Relaxed structures from a DFT study of an ordered alloy with Si on 1 of 8 Al sites in AlN (P63mc); wurtzite structure, neutral Al7SiN8 cell of symmetry P3m1, in shear on (10-10) along [-12-10]

They can include metastable forms, forms that only their symmetry keeps from distorting, and reference structures, such as a clean host or a free molecule. Many lattices were held, and may come from another functional.

The crystal with its guest (Al7SiN8), relaxed in r2SCAN with the lattice free:
{"group": "P3m1", "cell": {"a": 6.185, "c": 4.995}, "sites": [["Al", "1a", 0, 0, 0.4836], ["Al", "3d", 0.1726, 0.3451, 0.9927], ["Al", "3d", 0.5008, 0.0016, 0.509], ["N", "1a", 0, 0, 0.1038], ["N", "1c", "2/3", "1/3", 0.6596], ["N", "3d", 0.1654, 0.3308, 0.6101], ["N", "3d", 0.512, 0.024, 0.128], ["Si", "1c", "2/3", "1/3", 0.0178]]}

The crystal with its guest (7 Al, 8 N and 1 Si atoms), relaxed in r2SCAN with its shear strain held at 1.4% and its other strains free:
16
Lattice="-0.0081 4.9948 0 -3.0173 0.0006 5.3575 3.1673 0.0006 5.3575" pbc="T T T"
N 0.119 4.356 1.726
Al 0.024 2.451 1.783
Al 0.002 0.036 3.544
N 0.065 1.946 3.579
Al -1.49 2.453 4.473
Al 1.604 2.579 4.465
N 1.6 4.477 4.465
N -1.491 4.356 4.594
N 1.635 1.948 6.236
Al 1.634 0.037 6.314
N -1.458 1.701 6.25
Si -1.467 4.907 6.25
Al 0.084 2.455 7.138
N -0.029 4.357 7.075
Al 0.186 0.038 8.893
N 0.117 1.951 8.935

The crystal with its guest (7 Al, 8 N and 1 Si atoms), relaxed in r2SCAN with its shear strain held at 3.5% and its other strains free:
16
Lattice="-0.0205 4.992 0 -2.903 0.0029 5.3635 3.278 0.0029 5.3635" pbc="T T T"
N 0.131 4.355 1.735
Al 0.048 2.449 1.788
Al 0.087 0.035 3.554
N 0.145 1.943 3.583
Al -1.405 2.454 4.479
Al 1.689 2.579 4.47
N 1.68 4.476 4.471
N -1.407 4.356 4.601
N 1.768 1.95 6.242
Al 1.765 0.038 6.32
N -1.326 1.704 6.256
Si -1.348 4.908 6.257
Al 0.221 2.458 7.145
N 0.095 4.358 7.077
Al 0.383 0.042 8.896
N 0.31 1.957 8.942

The crystal with its guest (7 Al, 8 N and 1 Si atoms), relaxed in r2SCAN with its shear strain held at 7% and its other strains free:
16
Lattice="-0.04 4.9806 0 -2.7094 0.0119 5.3855 3.4593 0.0119 5.3855" pbc="T T T"
Al 0.087 2.442 1.801
N 0.154 4.35 1.755
Al 0.231 0.035 3.577
N 0.278 1.941 3.594
Al -1.262 2.458 4.5
Al 1.829 2.575 4.49
N 1.813 4.471 4.493
N -1.263 4.359 4.628
Al 1.982 0.043 6.343
N -1.104 1.718 6.278
N 1.988 1.954 6.263
Si -1.146 4.911 6.28
N 0.3 4.362 7.098
Al 0.451 2.467 7.175
Al 0.709 0.055 8.921
N 0.632 1.975 8.971

The crystal with its guest (7 Al, 8 N and 1 Si atoms), relaxed in r2SCAN with its shear strain held at 10.5% and its other strains free:
16
Lattice="-0.0574 4.9635 0 -2.5128 0.0234 5.4166 3.6377 0.0234 5.4166" pbc="T T T"
Al 0.127 2.434 1.82
N 0.18 4.343 1.779
Al 0.379 0.033 3.604
N 0.411 1.937 3.608
Al -1.116 2.463 4.529
Al 1.969 2.567 4.52
N 1.945 4.461 4.524
N -1.115 4.361 4.666
N -0.88 1.736 6.308
N 2.207 1.958 6.294
Si -0.94 4.915 6.313
Al 2.197 0.048 6.373
N 0.506 4.367 7.132
Al 0.681 2.478 7.219
Al 1.032 0.068 8.963
N 0.956 1.993 9.013

The crystal with its guest (7 Al, 8 N and 1 Si atoms), relaxed in r2SCAN with its shear strain held at 14% and its other strains free:
16
Lattice="-0.0679 4.942 0 -2.3121 0.036 5.4543 3.8119 0.036 5.4543" pbc="T T T"
Al 0.17 2.426 1.839
N 0.211 4.336 1.807
Al 0.529 0.034 3.634
N 0.547 1.936 3.622
Al -0.965 2.466 4.565
Al 2.11 2.553 4.556
N 2.079 4.446 4.564
N -0.961 4.362 4.709
N -0.649 1.757 6.343
N 2.426 1.96 6.331
Al 2.412 0.053 6.406
Si -0.725 4.918 6.351
N 0.722 4.372 7.181
Al 0.915 2.487 7.277
Al 1.352 0.08 9.021
N 1.283 2.006 9.064

The crystal with its guest (7 Al, 8 N and 1 Si atoms), relaxed in r2SCAN with its shear strain held at 17.5% and its other strains free:
16
Lattice="-0.0684 4.9178 0 -2.1061 0.0451 5.4971 3.9808 0.0451 5.4971" pbc="T T T"
N 0.248 4.33 1.835
Al 0.219 2.417 1.862
N 0.686 1.93 3.635
Al 0.681 0.03 3.663
Al -0.808 2.464 4.607
Al 2.25 2.533 4.598
N 2.216 4.423 4.611
N -0.798 4.361 4.754
Al 2.624 0.054 6.437
N -0.412 1.774 6.381
N 2.647 1.958 6.372
Si -0.495 4.914 6.395
N 0.955 4.373 7.245
Al 1.153 2.487 7.344
Al 1.668 0.085 9.092
N 1.615 2.008 9.123

The crystal with its guest (7 Al, 8 N and 1 Si atoms), relaxed in r2SCAN with its shear strain held at 21% and its other strains free:
16
Lattice="-0.0627 4.8939 0 -1.8937 0.0492 5.5395 4.1434 0.0492 5.5395" pbc="T T T"
Al 0.272 2.409 1.888
N 0.289 4.324 1.865
N 0.831 1.925 3.647
Al 0.765 4.92 3.687
Al -0.645 2.455 4.649
Al 2.391 2.509 4.642
N 2.35 4.396 4.658
N -0.634 4.354 4.796
N -0.167 1.785 6.417
N 2.87 1.951 6.411
Si -0.253 4.904 6.438
Al 2.772 4.945 6.459
N 1.201 4.369 7.32
Al 1.394 2.48 7.412
N 1.95 1.998 9.177
Al 1.921 4.974 9.165

The crystal with its guest (7 Al, 8 N and 1 Si atoms), relaxed in r2SCAN with its shear strain held at 28% and its other strains free:
16
Lattice="-0.071 4.8435 0 -1.4524 0.07 5.6034 4.452 0.07 5.6034" pbc="T T T"
Al 0.349 2.384 1.941
N 0.342 4.306 1.929
N 1.126 1.928 3.65
Al 1.047 4.871 3.712
Al -0.312 2.442 4.732
Al 2.662 2.48 4.704
N 2.587 4.362 4.743
N -0.34 4.345 4.854
N 3.297 1.96 6.442
N 0.323 1.811 6.465
Si 0.222 4.879 6.501
Al 3.179 4.907 6.476
Al 1.857 2.472 7.521
N 1.693 4.376 7.485
N 2.635 2.01 9.233
Al 2.548 4.944 9.266

The crystal with its guest (7 Al, 8 N and 1 Si atoms), relaxed in r2SCAN with its shear strain held at 24.5% and its other strains free:
16
Lattice="-0.0731 4.8708 0 -1.6755 0.0619 5.5745 4.3001 0.0619 5.5745" pbc="T T T"
Al 0.309 2.398 1.913
N 0.31 4.315 1.896
N 0.974 1.928 3.651
Al 0.9 4.899 3.703
Al -0.482 2.452 4.692
Al 2.524 2.498 4.675
N 2.466 4.383 4.7
N -0.487 4.352 4.833
N 0.075 1.8 6.446
N 3.081 1.958 6.431
Si -0.025 4.897 6.476
Al 2.97 4.932 6.472
N 1.435 4.376 7.398
Al 1.624 2.481 7.471
N 2.287 2.011 9.214
Al 2.229 4.967 9.222

The crystal with its guest (Al7SiN8), relaxed in PBEsol with the lattice free:
{"group": "P3m1", "cell": {"a": 6.199, "c": 5.012}, "sites": [["Al", "1a", 0, 0, 0.4862], ["Al", "3d", 0.1705, 0.341, 0.9932], ["Al", "3d", 0.501, 0.0021, 0.508], ["N", "1a", 0, 0, 0.1063], ["N", "1c", "2/3", "1/3", 0.6589], ["N", "3d", 0.1657, 0.3315, 0.6121], ["N", "3d", 0.5103, 0.0206, 0.1254], ["Si", "1c", "2/3", "1/3", 0.0167]]}

The crystal with its guest (7 Al, 8 N and 1 Si atoms), relaxed in PBEsol with its shear strain held at 1.4% and its other strains free:
16
Lattice="-0.0064 5.011 0 -3.0238 0.0003 5.3701 3.1741 0.0003 5.3701" pbc="T T T"
N 0.105 4.384 1.739
Al 0.027 2.465 1.786
Al 0.021 0.034 3.563
N 0.063 1.943 3.585
Al -1.492 2.466 4.486
Al 1.608 2.575 4.475
N 1.604 4.478 4.475
N -1.494 4.383 4.586
Al 1.637 0.034 6.306
N -1.46 1.71 6.265
N 1.641 1.944 6.255
Si -1.469 4.928 6.265
N -0.012 4.383 7.101
Al 0.083 2.467 7.154
Al 0.167 0.035 8.926
N 0.121 1.946 8.954

The crystal with its guest (7 Al, 8 N and 1 Si atoms), relaxed in PBEsol with its shear strain held at 3.5% and its other strains free:
16
Lattice="-0.0151 5.0064 0 -2.9093 0.003 5.3779 3.2851 0.003 5.3779" pbc="T T T"
N 0.12 4.382 1.748
Al 0.053 2.462 1.791
Al 0.106 0.033 3.574
N 0.145 1.941 3.589
Al -1.406 2.467 4.493
Al 1.694 2.572 4.482
N 1.686 4.475 4.483
N -1.409 4.383 4.596
Al 1.769 0.035 6.314
N -1.324 1.716 6.273
N 1.777 1.944 6.262
Si -1.345 4.929 6.274
N 0.115 4.383 7.107
Al 0.224 2.469 7.164
Al 0.364 0.037 8.933
N 0.317 1.95 8.964

The crystal with its guest (7 Al, 8 N and 1 Si atoms), relaxed in PBEsol with its shear strain held at 7% and its other strains free:
16
Lattice="-0.026 4.9867 0 -2.7164 0.0093 5.407 3.468 0.0093 5.407" pbc="T T T"
Al 0.094 2.454 1.808
N 0.153 4.375 1.768
Al 0.251 0.027 3.6
N 0.281 1.933 3.604
Al -1.26 2.465 4.517
Al 1.839 2.554 4.508
N 1.825 4.456 4.511
N -1.26 4.379 4.633
Al 1.988 0.031 6.341
N -1.097 1.735 6.302
N 2.002 1.941 6.292
Si -1.134 4.931 6.305
N 0.327 4.381 7.138
Al 0.46 2.472 7.206
Al 0.69 0.037 8.971
N 0.645 1.953 9.005

The crystal with its guest (7 Al, 8 N and 1 Si atoms), relaxed in PBEsol with its shear strain held at 10.5% and its other strains free:
16
Lattice="-0.0223 4.9564 0 -2.5202 0.0108 5.4497 3.6476 0.0108 5.4497" pbc="T T T"
Al 0.138 2.443 1.833
N 0.203 4.365 1.793
Al 0.403 0.013 3.635
N 0.42 1.917 3.624
Al 1.986 2.514 4.549
Al -1.11 2.458 4.551
N 1.976 4.413 4.552
N -1.093 4.37 4.683
N -0.865 1.759 6.345
N 2.229 1.923 6.338
Al 2.207 0.015 6.377
Si -0.905 4.929 6.35
N 0.556 4.371 7.188
Al 0.705 2.465 7.274
Al 0.992 4.972 9.035
N 0.976 1.934 9.067

The crystal with its guest (7 Al, 8 N and 1 Si atoms), relaxed in PBEsol with its shear strain held at 14% and its other strains free:
16
Lattice="-0.014 4.9303 0 -2.3153 0.0096 5.4939 3.8184 0.0096 5.4939" pbc="T T T"
N 0.251 4.359 1.821
Al 0.188 2.434 1.86
N 0.562 1.904 3.642
Al 0.538 4.932 3.667
Al -0.952 2.447 4.59
Al 2.132 2.478 4.592
N 2.122 4.375 4.598
N -0.922 4.358 4.733
N -0.624 1.773 6.388
N 2.456 1.908 6.382
Si -0.664 4.921 6.396
Al 2.407 4.933 6.407
N 0.797 4.36 7.25
Al 0.953 2.454 7.346
N 1.309 1.906 9.129
Al 1.319 4.922 9.104

The crystal with its guest (7 Al, 8 N and 1 Si atoms), relaxed in PBEsol with its shear strain held at 17.5% and its other strains free:
16
Lattice="-0.018 4.9119 0 -2.1034 0.0152 5.5314 3.9824 0.0152 5.5314" pbc="T T T"
Al 0.237 2.423 1.879
N 0.285 4.349 1.851
N 0.702 1.905 3.652
Al 0.676 4.915 3.689
Al -0.793 2.44 4.634
Al 2.267 2.469 4.629
N 2.25 4.363 4.639
N -0.767 4.35 4.773
N -0.381 1.776 6.422
N 2.676 1.91 6.411
Si -0.431 4.906 6.435
Al 2.617 4.919 6.433
N 1.032 4.355 7.315
Al 1.188 2.448 7.403
N 1.641 1.913 9.176
Al 1.635 4.911 9.161

The crystal with its guest (7 Al, 8 N and 1 Si atoms), relaxed in PBEsol with its shear strain held at 21% and its other strains free:
16
Lattice="-0.0289 4.8915 0 -1.8877 0.0262 5.5665 4.1424 0.0262 5.5665" pbc="T T T"
Al 0.281 2.411 1.904
N 0.311 4.337 1.88
N 0.843 1.907 3.661
Al 0.807 4.898 3.706
Al -0.635 2.435 4.675
Al 2.4 2.464 4.664
N 2.368 4.357 4.681
N -0.619 4.346 4.812
N -0.14 1.783 6.448
N 2.892 1.919 6.437
Si -0.204 4.894 6.472
Al 2.818 4.909 6.455
N 1.261 4.355 7.381
Al 1.417 2.447 7.456
N 1.973 1.931 9.215
Al 1.945 4.911 9.216

The crystal with its guest (7 Al, 8 N and 1 Si atoms), relaxed in PBEsol with its shear strain held at 28% and its other strains free:
16
Lattice="-0.0654 4.8334 0 -1.4482 0.056 5.6212 4.4546 0.056 5.6212" pbc="T T T"
N 0.338 4.304 1.945
Al 0.338 2.372 1.962
N 1.134 1.918 3.66
Al 1.063 4.845 3.722
Al 2.663 2.451 4.718
Al -0.315 2.417 4.759
N 2.59 4.341 4.757
N -0.343 4.331 4.874
N 0.331 1.804 6.488
N 3.309 1.944 6.452
Si 0.238 4.858 6.525
Al 3.201 4.875 6.48
Al 1.856 2.443 7.544
N 1.706 4.358 7.518
N 2.654 1.981 9.247
Al 2.567 4.899 9.288

The crystal with its guest (7 Al, 8 N and 1 Si atoms), relaxed in PBEsol with its shear strain held at 26.25% and its other strains free:
16
Lattice="-0.0543 4.8511 0 -1.5597 0.0473 5.6102 4.3782 0.0473 5.6102" pbc="T T T"
Al 0.331 2.385 1.944
N 0.334 4.315 1.927
N 1.059 1.915 3.662
Al 0.998 4.862 3.72
Al -0.395 2.423 4.738
Al 2.596 2.455 4.708
N 2.534 4.345 4.739
N -0.41 4.336 4.861
N 0.218 1.798 6.481
N 3.209 1.937 6.454
Si 0.129 4.87 6.515
Al 3.107 4.886 6.477
Al 1.753 2.444 7.527
N 1.597 4.357 7.484
N 2.481 1.966 9.25
Al 2.409 4.903 9.276

The crystal with its guest (7 Al, 8 N and 1 Si atoms), relaxed in PBEsol with its shear strain held at 24.5% and its other strains free:
16
Lattice="-0.046 4.8662 0 -1.6695 0.0391 5.5975 4.3001 0.0391 5.5975" pbc="T T T"
Al 0.316 2.394 1.929
N 0.327 4.322 1.912
N 0.986 1.912 3.663
Al 0.934 4.875 3.717
Al -0.476 2.426 4.718
Al 2.531 2.459 4.695
N 2.479 4.35 4.721
N -0.479 4.338 4.846
N 0.098 1.791 6.472
N 3.103 1.93 6.452
Si 0.018 4.878 6.503
Al 3.011 4.895 6.473
Al 1.641 2.445 7.505
N 1.485 4.356 7.451
N 2.309 1.953 9.242
Al 2.254 4.906 9.26

The crystal with its guest (Al7SiN8), relaxed in RPBE with the lattice free:
{"group": "P3m1", "cell": {"a": 6.274, "c": 5.065}, "sites": [["Al", "1b", "1/3", "2/3", 0.4841], ["Al", "3d", 0.3316, 0.1658, 0.509], ["Al", "3d", 0.505, 0.0099, 0.9926], ["N", "1a", 0, 0, 0.6605], ["N", "1b", "1/3", "2/3", 0.1042], ["N", "3d", 0.0024, 0.5012, 0.6104], ["N", "3d", 0.3105, 0.1553, 0.1268], ["Si", "1a", 0, 0, 0.0187]]}

The crystal with its guest (7 Al, 8 N and 1 Si atoms), relaxed in RPBE with its shear strain held at 1.4% and its other strains free:
16
Lattice="-0.0079 5.0642 0 -3.0604 0.0004 5.4349 3.2126 0.0004 5.4349" pbc="T T T"
Al 0.025 2.485 1.808
N 0.115 4.422 1.754
Al 0.011 0.037 3.601
N 0.066 1.971 3.63
Al -1.511 2.487 4.539
Al 1.627 2.613 4.529
N 1.624 4.537 4.529
N -1.512 4.422 4.654
N -1.479 1.72 6.34
N 1.659 1.973 6.327
Si -1.488 4.97 6.341
Al 1.657 0.037 6.394
Al 0.085 2.488 7.241
N -0.024 4.422 7.18
Al 0.18 0.039 9.026
N 0.119 1.976 9.064

The crystal with its guest (7 Al, 8 N and 1 Si atoms), relaxed in RPBE with its shear strain held at 3.5% and its other strains free:
16
Lattice="-0.0186 5.0604 0 -2.9448 0.0031 5.4415 3.3252 0.0031 5.4415" pbc="T T T"
Al 0.051 2.482 1.813
N 0.129 4.421 1.764
Al 0.097 0.036 3.611
N 0.147 1.969 3.634
Al -1.424 2.488 4.544
Al 1.714 2.611 4.535
N 1.706 4.535 4.536
N -1.425 4.423 4.662
N -1.344 1.725 6.347
N 1.795 1.974 6.334
Si -1.366 4.972 6.348
Al 1.789 0.039 6.401
Al 0.226 2.492 7.249
N 0.103 4.423 7.183
Al 0.379 0.043 9.031
N 0.316 1.982 9.072

The crystal with its guest (7 Al, 8 N and 1 Si atoms), relaxed in RPBE with its shear strain held at 7% and its other strains free:
16
Lattice="-0.0349 5.0462 0 -2.7496 0.0108 5.4648 3.5102 0.0108 5.4648" pbc="T T T"
Al 0.092 2.476 1.828
N 0.156 4.416 1.784
Al 0.244 0.032 3.636
N 0.282 1.962 3.646
Al -1.277 2.491 4.565
Al 1.86 2.601 4.556
N 1.845 4.523 4.559
N -1.277 4.423 4.693
Al 2.008 0.04 6.424
N -1.118 1.742 6.37
N 2.02 1.975 6.357
Si -1.159 4.977 6.373
N 0.312 4.425 7.203
Al 0.462 2.5 7.282
Al 0.71 0.049 9.058
N 0.644 1.993 9.103

The crystal with its guest (7 Al, 8 N and 1 Si atoms), relaxed in RPBE with its shear strain held at 10.5% and its other strains free:
16
Lattice="-0.0403 5.0236 0 -2.5509 0.0172 5.4999 3.6919 0.0172 5.4999" pbc="T T T"
Al 0.136 2.468 1.848
N 0.195 4.41 1.809
Al 0.397 0.025 3.668
N 0.42 1.952 3.661
Al -1.126 2.491 4.595
Al 2.007 2.577 4.59
N 1.99 4.496 4.593
N -1.115 4.42 4.735
N -0.886 1.763 6.405
N 2.247 1.966 6.394
Si -0.938 4.981 6.409
Al 2.227 0.033 6.454
N 0.534 4.423 7.242
Al 0.704 2.503 7.335
Al 1.035 0.044 9.108
N 0.977 1.991 9.152

The crystal with its guest (7 Al, 8 N and 1 Si atoms), relaxed in RPBE with its shear strain held at 14% and its other strains free:
16
Lattice="-0.0296 4.9987 0 -2.3464 0.0177 5.542 3.8677 0.0177 5.542" pbc="T T T"
N 0.247 4.406 1.836
Al 0.19 2.462 1.87
Al 0.551 0.015 3.701
N 0.563 1.938 3.677
Al -0.966 2.487 4.631
Al 2.157 2.54 4.63
N 2.142 4.456 4.636
N -0.939 4.415 4.781
N -0.644 1.782 6.445
N 2.478 1.949 6.438
Al 2.444 0.021 6.482
Si -0.695 4.979 6.454
N 0.778 4.417 7.299
Al 0.957 2.497 7.404
N 1.316 1.967 9.212
Al 1.326 5.022 9.176

The crystal with its guest (7 Al, 8 N and 1 Si atoms), relaxed in RPBE with its shear strain held at 17.5% and its other strains free:
16
Lattice="-0.0258 4.9782 0 -2.1334 0.0179 5.5837 4.0351 0.0179 5.5837" pbc="T T T"
Al 0.243 2.455 1.896
N 0.287 4.401 1.864
N 0.708 1.93 3.692
Al 0.672 4.986 3.728
Al -0.803 2.477 4.672
Al 2.301 2.516 4.671
N 2.279 4.429 4.68
N -0.772 4.405 4.827
N -0.398 1.79 6.483
N 2.704 1.94 6.476
Si -0.454 4.97 6.497
Al 2.633 4.993 6.506
N 1.022 4.41 7.366
Al 1.203 2.489 7.47
Al 1.651 4.987 9.244
N 1.653 1.949 9.266

The crystal with its guest (7 Al, 8 N and 1 Si atoms), relaxed in RPBE with its shear strain held at 21% and its other strains free:
16
Lattice="-0.0391 4.9634 0 -1.9159 0.0289 5.6193 4.1979 0.0289 5.6193" pbc="T T T"
Al 0.287 2.446 1.916
N 0.311 4.392 1.895
N 0.848 1.935 3.699
Al 0.801 4.977 3.748
Al -0.642 2.475 4.716
Al 2.434 2.517 4.704
N 2.399 4.428 4.721
N -0.622 4.402 4.867
N -0.155 1.796 6.514
N 2.92 1.949 6.5
Si -0.228 4.963 6.536
Al 2.833 4.991 6.528
N 1.253 4.413 7.432
Al 1.436 2.491 7.524
N 1.989 1.97 9.309
Al 1.961 4.996 9.3

The crystal with its guest (7 Al, 8 N and 1 Si atoms), relaxed in RPBE with its shear strain held at 28% and its other strains free:
16
Lattice="-0.065 4.917 0 -1.472 0.0591 5.6768 4.5146 0.0591 5.6768" pbc="T T T"
Al 0.352 2.419 1.971
N 0.347 4.369 1.958
N 1.146 1.947 3.702
Al 1.076 4.94 3.768
Al -0.309 2.468 4.798
Al 2.709 2.509 4.761
N 2.638 4.415 4.796
N -0.326 4.398 4.931
N 3.342 1.974 6.523
N 0.324 1.822 6.556
Si 0.224 4.945 6.595
Al 3.225 4.971 6.553
Al 1.886 2.495 7.615
N 1.712 4.424 7.566
N 2.68 2.017 9.351
Al 2.601 4.998 9.386

The crystal with its guest (7 Al, 8 N and 1 Si atoms), relaxed in RPBE with its shear strain held at 24.5% and its other strains free:
16
Lattice="-0.0513 4.942 0 -1.6952 0.0431 5.6521 4.3576 0.0431 5.6521" pbc="T T T"
Al 0.324 2.433 1.942
N 0.332 4.381 1.926
N 0.994 1.941 3.703
Al 0.938 4.961 3.762
Al 2.571 2.513 4.737
Al -0.478 2.472 4.758
N 2.519 4.421 4.762
N -0.472 4.4 4.903
N 0.086 1.808 6.538
N 3.134 1.961 6.519
Al 3.03 4.983 6.546
Si -0.001 4.955 6.57
N 1.484 4.418 7.501
Al 1.664 2.493 7.575
N 2.33 1.991 9.339
Al 2.279 4.997 9.352
